Relaxed structures: P-421c Pd4Se(110) on C2/m Al2O3(100)

2 cells of Pd4Se(110) on 5 of Al2O3(100), with [001] along [001]; the film is strained by −1.2% and −2.4% in the plane and +2.2% along its normal. The learned potential PET-MAD placed the film on the substrate, for up to three pairs of terminations. DFT then relaxed up to 6 Å on each side of the interface, with the rest of the substrate held and the rest of the film rigid, and the same atoms of each slab alone.

The interface (80 Al, 120 O, 64 Pd and 16 Se atoms), relaxed in r2SCAN+rVV10:
280
Lattice="0 5.6097 0 -14.5143 0 0 0 0 50.4" pbc="T T F"
O -13.062 1.139 6.81
O -10.16 1.139 6.81
O -7.257 1.139 6.81
O -4.354 1.139 6.81
O -1.451 1.139 6.81
O -13.063 4.311 6.835
O -10.161 4.311 6.835
O -7.258 4.311 6.835
O -4.355 4.311 6.835
O -1.452 4.311 6.835
Al -11.611 5.534 7.069
Al -8.708 5.534 7.069
Al -5.805 5.534 7.069
Al -2.903 5.534 7.069
Al 0 5.534 7.069
Al -13.062 2.719 7.649
Al -10.159 2.719 7.649
Al -7.256 2.719 7.649
Al -4.354 2.719 7.649
Al -1.451 2.719 7.649
O -11.611 2.703 8.664
O -8.708 2.703 8.664
O -5.805 2.703 8.664
O -2.902 2.703 8.664
O 0.001 2.703 8.664
O -11.611 5.559 8.888
O -8.708 5.559 8.888
O -5.805 5.559 8.888
O -2.902 5.559 8.888
O 0.001 5.559 8.888
Al -13.062 5.522 9.855
Al -10.159 5.522 9.855
Al -7.257 5.522 9.855
Al -4.354 5.522 9.855
Al -1.451 5.522 9.855
Al -11.611 2.798 10.546
Al -8.708 2.798 10.546
Al -5.805 2.798 10.546
Al -2.902 2.798 10.546
Al 0.001 2.798 10.546
O -13.062 3.965 10.638
O -10.159 3.965 10.638
O -7.256 3.965 10.638
O -4.354 3.965 10.638
O -1.451 3.965 10.638
O -13.062 1.454 10.744
O -10.159 1.454 10.744
O -7.256 1.454 10.744
O -4.353 1.454 10.744
O -1.451 1.454 10.744
O -11.611 2.636 12.492
O -8.709 2.636 12.492
O -5.806 2.636 12.492
O -2.903 2.636 12.492
O 0 2.636 12.492
O -11.611 0.106 12.62
O -8.709 0.106 12.62
O -5.806 0.106 12.62
O -2.903 0.106 12.62
O 0 0.106 12.62
Al -13.063 1.284 12.662
Al -10.16 1.284 12.662
Al -7.257 1.284 12.662
Al -4.354 1.284 12.662
Al -1.451 1.284 12.662
Al -11.611 4.162 13.43
Al -8.709 4.162 13.43
Al -5.806 4.162 13.43
Al -2.903 4.162 13.43
Al 0 4.162 13.43
O -13.063 4.113 14.411
O -10.16 4.113 14.411
O -7.257 4.113 14.411
O -4.354 4.113 14.411
O -1.451 4.113 14.411
O -13.063 1.406 14.52
O -10.16 1.406 14.52
O -7.257 1.406 14.52
O -4.354 1.406 14.52
O -1.451 1.406 14.52
Al -11.611 1.357 15.502
Al -8.709 1.357 15.502
Al -5.806 1.357 15.502
Al -2.903 1.357 15.502
Al 0 1.357 15.502
Al -13.063 4.235 16.27
Al -10.16 4.235 16.27
Al -7.257 4.235 16.27
Al -4.354 4.235 16.27
Al -1.451 4.235 16.27
O -11.611 5.413 16.312
O -8.709 5.413 16.312
O -5.806 5.413 16.312
O -2.903 5.413 16.312
O 0 5.413 16.312
O -11.611 2.883 16.44
O -8.709 2.883 16.44
O -5.806 2.883 16.44
O -2.903 2.883 16.44
O 0 2.883 16.44
O -13.063 4.061 18.194
O -10.16 4.061 18.194
O -7.257 4.061 18.194
O -4.354 4.061 18.194
O -1.451 4.061 18.194
O -13.063 1.531 18.322
O -10.16 1.531 18.322
O -7.257 1.531 18.322
O -4.354 1.531 18.322
O -1.451 1.531 18.322
Al -11.611 2.709 18.363
Al -8.709 2.709 18.363
Al -5.806 2.709 18.363
Al -2.903 2.709 18.363
Al 0 2.709 18.363
Al -13.063 5.587 19.131
Al -10.16 5.587 19.131
Al -7.257 5.587 19.131
Al -4.354 5.587 19.131
Al -1.451 5.587 19.131
O -11.611 5.538 20.113
O -8.709 5.538 20.113
O -5.806 5.538 20.113
O -2.903 5.538 20.113
O 0 5.538 20.113
O -11.611 2.831 20.222
O -8.709 2.831 20.222
O -5.806 2.831 20.222
O -2.903 2.831 20.222
O 0 2.831 20.222
Al -13.063 2.782 21.204
Al -10.16 2.782 21.204
Al -7.257 2.782 21.204
Al -4.354 2.782 21.204
Al -1.451 2.782 21.204
Al -11.611 0.05 21.972
Al -8.709 0.05 21.972
Al -5.806 0.05 21.972
Al -2.903 0.05 21.972
Al 0 0.05 21.972
O -13.063 1.228 22.014
O -10.16 1.228 22.014
O -7.257 1.228 22.014
O -4.354 1.228 22.014
O -1.451 1.228 22.014
O -13.063 4.308 22.142
O -10.16 4.308 22.142
O -7.257 4.308 22.142
O -4.354 4.308 22.142
O -1.451 4.308 22.142
O -14.51 5.481 23.895
O -11.603 5.483 23.902
O -8.704 5.489 23.909
O -5.807 5.489 23.901
O -2.899 5.486 23.895
O -14.506 2.966 24.013
O -11.599 2.96 24.022
O -8.704 2.966 24.031
O -5.805 2.967 24.013
O -2.897 2.971 24.005
Al -13.051 4.133 24.078
Al -10.155 4.138 24.086
Al -7.252 4.139 24.082
Al -4.354 4.138 24.075
Al -1.446 4.138 24.068
Al -14.505 1.408 24.798
Al -11.595 1.406 24.822
Al -8.699 1.412 24.832
Al -5.807 1.415 24.814
Al -2.895 1.416 24.793
O -13.059 1.361 25.775
O -10.148 1.366 25.81
O -7.248 1.39 25.808
O -4.343 1.39 25.767
O -1.444 1.377 25.77
O -4.35 4.246 25.945
O -1.444 4.237 25.943
O -13.047 4.229 25.951
O -10.156 4.242 25.97
O -7.24 4.237 25.962
Al -14.503 4.175 26.926
Al -8.695 4.224 26.945
Al -2.898 4.26 26.93
Al -11.608 4.208 26.98
Al -5.789 4.225 26.971
Al -13.036 1.404 27.609
Al -4.357 1.405 27.597
Al -1.441 1.401 27.605
Al -10.19 1.375 27.658
Al -7.206 1.438 27.661
O -14.499 2.606 27.749
O -2.892 2.671 27.737
O -0.002 0.149 27.77
O -11.625 0.162 27.819
O -8.669 0.171 27.818
O -5.767 0.182 27.8
O -2.9 0.203 27.782
O -11.627 2.627 27.773
O -5.763 2.648 27.783
O -8.703 2.654 27.784
Pd -7.605 5.313 29.828
Pd -2.568 2.474 29.907
Pd -9.577 2.611 29.894
Pd -0.011 5.236 29.891
Pd -14.427 2.372 30.509
Pd -7.032 2.388 30.531
Pd -2.664 5.219 30.529
Pd -10.107 5.307 30.547
Pd -5.227 0.666 31.411
Pd -11.845 3.48 31.411
Pd -12.558 0.69 31.517
Pd -4.536 3.483 31.533
Se -6.73 4.421 31.876
Se -3.053 1.529 32.018
Se -10.362 1.629 31.95
Se -14.018 4.325 31.989
Pd -8.172 0.75 32.557
Pd -0.862 0.714 32.59
Pd -1.696 3.523 32.585
Pd -8.899 3.567 32.572
Pd -13.453 2.447 33.541
Pd -6.227 2.453 33.511
Pd -3.628 5.247 33.537
Pd -10.855 5.254 33.511
Pd -10.834 2.423 34.282
Pd -3.614 2.414 34.303
Pd -13.462 5.218 34.296
Pd -6.246 5.222 34.261
Pd -8.92 0.683 35.24
Pd -1.663 0.683 35.24
Pd -8.157 3.496 35.245
Pd -0.9 3.496 35.245
Se -13.985 1.551 35.788
Se -6.728 1.551 35.788
Se -10.356 4.356 35.786
Se -3.099 4.356 35.786
Pd -11.784 0.692 36.329
Pd -4.527 0.692 36.329
Pd -12.55 3.49 36.332
Pd -5.293 3.49 36.332
Pd -9.851 2.436 37.3
Pd -2.593 2.436 37.3
Pd -14.495 5.232 37.301
Pd -7.238 5.232 37.301
Pd -14.495 2.429 38.068
Pd -7.238 2.429 38.068
Pd -9.851 5.24 38.069
Pd -2.594 5.24 38.069
Pd -12.568 0.685 39.044
Pd -5.311 0.685 39.044
Pd -11.779 3.495 39.046
Pd -4.522 3.495 39.046
Se -10.379 1.533 39.593
Se -3.122 1.533 39.593
Se -13.972 4.334 39.593
Se -6.715 4.334 39.593
Pd -8.169 0.719 40.07
Pd -0.912 0.719 40.07
Pd -8.924 3.522 40.067
Pd -1.667 3.522 40.067
Pd -13.494 2.449 41.128
Pd -6.237 2.449 41.128
Pd -10.849 5.258 41.13
Pd -3.592 5.258 41.13
Pd -10.769 2.525 41.826
Pd -3.511 2.525 41.826
Pd -13.576 5.326 41.822
Pd -6.319 5.326 41.822
Pd -8.905 0.635 42.808
Pd -1.648 0.635 42.808
Pd -8.183 3.443 42.803
Pd -0.926 3.443 42.803
Se -14.024 1.528 43.541
Se -6.767 1.528 43.541
Se -10.323 4.332 43.542
Se -3.066 4.332 43.542
Pd -11.718 0.733 43.641
Pd -4.461 0.733 43.641
Pd -12.631 3.538 43.646
Pd -5.374 3.538 43.646

The strained slab of P-421c Pd4Se(110) alone (64 Pd and 16 Se atoms), relaxed in r2SCAN+rVV10:
80
Lattice="0 5.6097 0 -14.5143 0 0 0 0 26.88" pbc="T T F"
Pd -9.543 2.584 6.575
Pd -2.288 2.613 6.574
Pd -7.401 5.417 6.575
Pd -0.145 5.387 6.575
Pd -14.262 2.442 7.22
Pd -6.999 2.461 7.216
Pd -9.941 5.246 7.224
Pd -2.689 5.264 7.218
Pd -12.478 0.659 8.107
Pd -5.221 0.673 8.112
Pd -11.727 3.463 8.104
Pd -4.468 3.477 8.11
Se -10.285 1.565 8.611
Se -3.025 1.577 8.609
Se -13.918 4.369 8.613
Se -6.663 4.381 8.611
Pd -8.088 0.736 9.237
Pd -0.832 0.732 9.238
Pd -8.853 3.534 9.24
Pd -1.599 3.54 9.239
Pd -13.391 2.443 10.172
Pd -6.135 2.451 10.173
Pd -10.81 5.246 10.168
Pd -3.553 5.254 10.17
Pd -10.784 2.411 10.939
Pd -3.528 2.414 10.94
Pd -13.415 5.218 10.94
Pd -6.158 5.22 10.942
Pd -8.854 0.682 11.894
Pd -1.597 0.682 11.894
Pd -8.091 3.495 11.899
Pd -0.834 3.495 11.899
Se -13.919 1.55 12.442
Se -6.662 1.55 12.442
Se -10.29 4.355 12.44
Se -3.033 4.355 12.44
Pd -11.718 0.691 12.983
Pd -4.461 0.691 12.983
Pd -12.484 3.489 12.986
Pd -5.226 3.489 12.986
Pd -9.784 2.434 13.954
Pd -2.527 2.434 13.954
Pd -14.429 5.231 13.955
Pd -7.172 5.231 13.955
Pd -14.429 2.428 14.722
Pd -7.172 2.428 14.722
Pd -9.785 5.239 14.723
Pd -2.527 5.239 14.723
Pd -12.502 0.684 15.698
Pd -5.245 0.684 15.698
Pd -11.713 3.494 15.7
Pd -4.456 3.494 15.7
Se -10.313 1.531 16.247
Se -3.056 1.531 16.247
Se -13.905 4.333 16.247
Se -6.648 4.333 16.247
Pd -8.103 0.718 16.724
Pd -0.846 0.718 16.724
Pd -8.857 3.521 16.721
Pd -1.6 3.521 16.721
Pd -13.428 2.448 17.782
Pd -6.17 2.448 17.782
Pd -10.783 5.257 17.784
Pd -3.526 5.257 17.784
Pd -10.703 2.524 18.48
Pd -3.445 2.524 18.48
Pd -13.51 5.325 18.476
Pd -6.253 5.325 18.476
Pd -8.839 0.633 19.462
Pd -1.582 0.633 19.462
Pd -8.117 3.442 19.457
Pd -0.86 3.442 19.457
Se -13.958 1.526 20.195
Se -6.701 1.526 20.195
Se -10.257 4.331 20.196
Se -3 4.331 20.196
Pd -11.652 0.732 20.295
Pd -4.395 0.732 20.295
Pd -12.565 3.537 20.3
Pd -5.308 3.537 20.3

The interface (80 Al, 120 O, 64 Pd and 16 Se atoms), relaxed in r2SCAN+rVV10:
280
Lattice="0 5.6097 0 -14.5143 0 0 0 0 50.4" pbc="T T F"
O -13.062 1.139 6.742
O -10.16 1.139 6.742
O -7.257 1.139 6.742
O -4.354 1.139 6.742
O -1.451 1.139 6.742
O -13.063 4.311 6.767
O -10.161 4.311 6.767
O -7.258 4.311 6.767
O -4.355 4.311 6.767
O -1.452 4.311 6.767
Al -11.611 5.534 7.001
Al -8.708 5.534 7.001
Al -5.805 5.534 7.001
Al -2.903 5.534 7.001
Al 0 5.534 7.001
Al -13.062 2.719 7.581
Al -10.159 2.719 7.581
Al -7.256 2.719 7.581
Al -4.354 2.719 7.581
Al -1.451 2.719 7.581
O -11.611 2.703 8.596
O -8.708 2.703 8.596
O -5.805 2.703 8.596
O -2.902 2.703 8.596
O 0.001 2.703 8.596
O -11.611 5.559 8.82
O -8.708 5.559 8.82
O -5.805 5.559 8.82
O -2.902 5.559 8.82
O 0.001 5.559 8.82
Al -13.062 5.522 9.787
Al -10.159 5.522 9.787
Al -7.257 5.522 9.787
Al -4.354 5.522 9.787
Al -1.451 5.522 9.787
Al -11.611 2.798 10.478
Al -8.708 2.798 10.478
Al -5.805 2.798 10.478
Al -2.902 2.798 10.478
Al 0.001 2.798 10.478
O -13.062 3.965 10.57
O -10.159 3.965 10.57
O -7.256 3.965 10.57
O -4.354 3.965 10.57
O -1.451 3.965 10.57
O -13.062 1.454 10.676
O -10.159 1.454 10.676
O -7.256 1.454 10.676
O -4.353 1.454 10.676
O -1.451 1.454 10.676
O -11.611 2.636 12.424
O -8.709 2.636 12.424
O -5.806 2.636 12.424
O -2.903 2.636 12.424
O 0 2.636 12.424
O -11.611 0.106 12.552
O -8.709 0.106 12.552
O -5.806 0.106 12.552
O -2.903 0.106 12.552
O 0 0.106 12.552
Al -13.063 1.284 12.594
Al -10.16 1.284 12.594
Al -7.257 1.284 12.594
Al -4.354 1.284 12.594
Al -1.451 1.284 12.594
Al -11.611 4.162 13.362
Al -8.709 4.162 13.362
Al -5.806 4.162 13.362
Al -2.903 4.162 13.362
Al 0 4.162 13.362
O -13.063 4.113 14.343
O -10.16 4.113 14.343
O -7.257 4.113 14.343
O -4.354 4.113 14.343
O -1.451 4.113 14.343
O -13.063 1.406 14.452
O -10.16 1.406 14.452
O -7.257 1.406 14.452
O -4.354 1.406 14.452
O -1.451 1.406 14.452
Al -11.611 1.357 15.434
Al -8.709 1.357 15.434
Al -5.806 1.357 15.434
Al -2.903 1.357 15.434
Al 0 1.357 15.434
Al -13.063 4.235 16.202
Al -10.16 4.235 16.202
Al -7.257 4.235 16.202
Al -4.354 4.235 16.202
Al -1.451 4.235 16.202
O -11.611 5.413 16.244
O -8.709 5.413 16.244
O -5.806 5.413 16.244
O -2.903 5.413 16.244
O 0 5.413 16.244
O -11.611 2.883 16.372
O -8.709 2.883 16.372
O -5.806 2.883 16.372
O -2.903 2.883 16.372
O 0 2.883 16.372
O -13.063 4.061 18.125
O -10.16 4.061 18.125
O -7.257 4.061 18.125
O -4.354 4.061 18.125
O -1.451 4.061 18.125
O -13.063 1.531 18.254
O -10.16 1.531 18.254
O -7.257 1.531 18.254
O -4.354 1.531 18.254
O -1.451 1.531 18.254
Al -11.611 2.709 18.295
Al -8.709 2.709 18.295
Al -5.806 2.709 18.295
Al -2.903 2.709 18.295
Al 0 2.709 18.295
Al -13.063 5.587 19.063
Al -10.16 5.587 19.063
Al -7.257 5.587 19.063
Al -4.354 5.587 19.063
Al -1.451 5.587 19.063
O -11.611 5.538 20.045
O -8.709 5.538 20.045
O -5.806 5.538 20.045
O -2.903 5.538 20.045
O 0 5.538 20.045
O -11.611 2.831 20.154
O -8.709 2.831 20.154
O -5.806 2.831 20.154
O -2.903 2.831 20.154
O 0 2.831 20.154
Al -13.063 2.782 21.136
Al -10.16 2.782 21.136
Al -7.257 2.782 21.136
Al -4.354 2.782 21.136
Al -1.451 2.782 21.136
Al -11.611 0.05 21.904
Al -8.709 0.05 21.904
Al -5.806 0.05 21.904
Al -2.903 0.05 21.904
Al 0 0.05 21.904
O -13.063 1.228 21.946
O -10.16 1.228 21.946
O -7.257 1.228 21.946
O -4.354 1.228 21.946
O -1.451 1.228 21.946
O -13.063 4.308 22.074
O -10.16 4.308 22.074
O -7.257 4.308 22.074
O -4.354 4.308 22.074
O -1.451 4.308 22.074
O -14.512 5.485 23.837
O -11.615 5.485 23.829
O -8.708 5.486 23.828
O -5.808 5.486 23.829
O -2.897 5.483 23.828
O -11.615 2.967 23.942
O -8.708 2.97 23.937
O -5.805 2.965 23.943
O -2.897 2.966 23.946
O -14.513 2.962 23.959
Al -13.063 4.137 24.017
Al -10.16 4.137 24.01
Al -7.255 4.138 24.014
Al -4.354 4.136 24.012
Al -1.45 4.137 24.017
Al -11.619 1.412 24.735
Al -8.702 1.415 24.729
Al -5.808 1.412 24.743
Al -2.897 1.409 24.735
Al -14.511 1.408 24.761
O -13.056 1.373 25.731
O -10.16 1.382 25.69
O -7.262 1.389 25.713
O -4.348 1.365 25.699
O -1.455 1.367 25.723
O -13.054 4.232 25.896
O -10.164 4.236 25.882
O -7.259 4.243 25.888
O -4.353 4.236 25.88
O -1.451 4.234 25.899
Al -14.508 4.237 26.895
Al -11.604 4.183 26.896
Al -5.802 4.219 26.892
Al -2.911 4.18 26.884
Al -8.711 4.255 26.882
Al -10.152 1.417 27.506
Al -4.378 1.411 27.529
Al -13.062 1.4 27.583
Al -7.227 1.397 27.562
Al -1.457 1.383 27.562
O -14.501 0.184 27.729
O -8.722 0.206 27.712
O -5.801 0.177 27.717
O -11.602 2.605 27.708
O -5.793 2.639 27.683
O -2.918 2.604 27.695
O -14.504 2.661 27.723
O -8.736 2.68 27.716
O -2.918 0.146 27.758
O -11.582 0.153 27.753
Pd -3.443 4.948 29.833
Pd -10.889 5.017 29.842
Pd -8.142 2.191 29.886
Pd -0.84 2.26 29.917
Pd -5.376 1.13 30.735
Pd -12.718 1.176 30.751
Pd -6.231 3.938 30.768
Pd -13.45 3.967 30.805
Se -0.409 0.236 31.199
Se -7.617 0.268 31.187
Se -11.226 3.049 31.189
Se -4.008 3.086 31.172
Pd -9.842 1.135 31.84
Pd -2.575 1.184 31.795
Pd -9.086 4.002 31.822
Pd -1.822 3.965 31.897
Pd -7.183 2.171 32.734
Pd -4.465 4.98 32.744
Pd -14.424 2.148 32.77
Pd -11.739 4.963 32.766
Pd -11.793 2.208 33.508
Pd -4.546 2.21 33.494
Pd -14.366 5.01 33.525
Pd -7.101 5.01 33.506
Pd -9.058 1.112 34.516
Pd -1.817 1.112 34.509
Pd -9.838 3.916 34.523
Pd -2.602 3.912 34.548
Se -11.271 0.277 35.022
Se -4.021 0.28 35.018
Se -7.631 3.081 35.018
Se -0.381 3.082 35.028
Pd -13.461 1.146 35.575
Pd -6.204 1.146 35.575
Pd -12.696 3.944 35.572
Pd -5.439 3.944 35.572
Pd -10.762 2.201 36.543
Pd -3.505 2.201 36.543
Pd -8.15 5.014 36.544
Pd -0.892 5.014 36.544
Pd -8.15 2.207 37.311
Pd -0.893 2.207 37.311
Pd -10.762 5.006 37.312
Pd -3.505 5.006 37.312
Pd -12.697 1.14 38.284
Pd -5.44 1.14 38.284
Pd -13.461 3.953 38.279
Pd -6.204 3.953 38.279
Se -7.64 0.28 38.826
Se -0.383 0.28 38.826
Se -11.268 3.085 38.828
Se -4.011 3.085 38.828
Pd -9.863 1.115 39.232
Pd -2.606 1.115 39.232
Pd -9.043 3.92 39.237
Pd -1.786 3.92 39.237
Pd -11.633 4.841 40.542
Pd -4.376 4.841 40.542
Pd -7.276 2.038 40.552
Pd -0.019 2.038 40.552
Pd -11.806 1.955 40.942
Pd -4.549 1.955 40.942
Pd -14.356 4.766 40.945
Pd -7.099 4.766 40.945
Pd -9.355 0.491 41.791
Pd -2.098 0.491 41.791
Pd -9.564 3.296 41.797
Pd -2.307 3.296 41.797
Pd -13.14 0.574 42.909
Pd -5.883 0.574 42.909
Pd -13.003 3.381 42.907
Pd -5.745 3.381 42.907
Se -7.873 2.055 43.176
Se -0.616 2.055 43.176
Se -11.016 4.86 43.202
Se -3.759 4.86 43.202
Pd -10.808 1.799 43.683
Pd -3.55 1.799 43.683
Pd -8.082 4.607 43.665
Pd -0.825 4.607 43.665

The strained slab of P-421c Pd4Se(110) alone (64 Pd and 16 Se atoms), relaxed in r2SCAN+rVV10:
80
Lattice="0 5.6097 0 -14.5143 0 0 0 0 26.88" pbc="T T F"
Pd -8.28 1.877 6.57
Pd -10.696 4.608 6.763
Se -8.085 4.958 6.776
Pd -0.666 1.776 6.855
Pd -3.858 4.557 6.891
Se -10.925 2.122 7.187
Se -0.495 4.93 7.275
Se -4.054 2.162 7.379
Pd -5.995 0.633 7.486
Pd -12.843 0.615 7.604
Pd -13.051 3.416 7.558
Pd -6.288 3.504 7.62
Pd -2.403 0.568 8.517
Pd -2.028 3.375 8.527
Pd -9.397 0.501 8.614
Pd -9.202 3.337 8.649
Pd -14.302 2.029 9.504
Pd -11.697 4.774 9.484
Pd -4.637 4.889 9.479
Pd -7.08 1.919 9.568
Pd -11.535 2.046 9.835
Pd -14.478 4.899 9.812
Pd -4.369 2.147 9.868
Pd -7.295 4.872 10.019
Pd -1.77 1.122 11.142
Pd -2.604 3.944 11.137
Pd -9.063 1.105 11.236
Pd -9.853 3.899 11.225
Se -11.299 0.298 11.599
Se -4.01 0.308 11.606
Se -7.615 3.091 11.635
Se -0.369 3.123 11.599
Pd -13.456 1.135 12.166
Pd -6.199 1.135 12.166
Pd -12.691 3.933 12.162
Pd -5.433 3.933 12.162
Pd -10.757 2.19 13.134
Pd -3.499 2.19 13.134
Pd -8.144 5.003 13.135
Pd -0.887 5.003 13.135
Pd -8.144 2.196 13.902
Pd -0.887 2.196 13.902
Pd -10.757 4.995 13.903
Pd -3.5 4.995 13.903
Pd -12.692 1.129 14.875
Pd -5.435 1.129 14.875
Pd -13.455 3.942 14.87
Pd -6.198 3.942 14.87
Se -7.634 0.269 15.416
Se -0.377 0.269 15.416
Se -11.262 3.074 15.418
Se -4.005 3.074 15.418
Pd -9.857 1.105 15.822
Pd -2.6 1.105 15.822
Pd -9.037 3.909 15.828
Pd -1.78 3.909 15.828
Pd -7.27 2.027 17.143
Pd -0.013 2.027 17.143
Pd -11.627 4.83 17.133
Pd -4.37 4.83 17.133
Pd -11.801 1.944 17.533
Pd -4.544 1.944 17.533
Pd -14.35 4.755 17.535
Pd -7.093 4.755 17.535
Pd -9.349 0.48 18.382
Pd -2.092 0.48 18.382
Pd -9.558 3.285 18.387
Pd -2.301 3.285 18.387
Pd -13.134 0.563 19.5
Pd -5.877 0.563 19.5
Pd -12.997 3.37 19.497
Pd -5.74 3.37 19.497
Se -7.867 2.044 19.767
Se -0.61 2.044 19.767
Se -11.011 4.849 19.793
Se -3.753 4.849 19.793
Pd -10.802 1.788 20.274
Pd -3.545 1.788 20.274
Pd -8.076 4.596 20.256
Pd -0.819 4.596 20.256
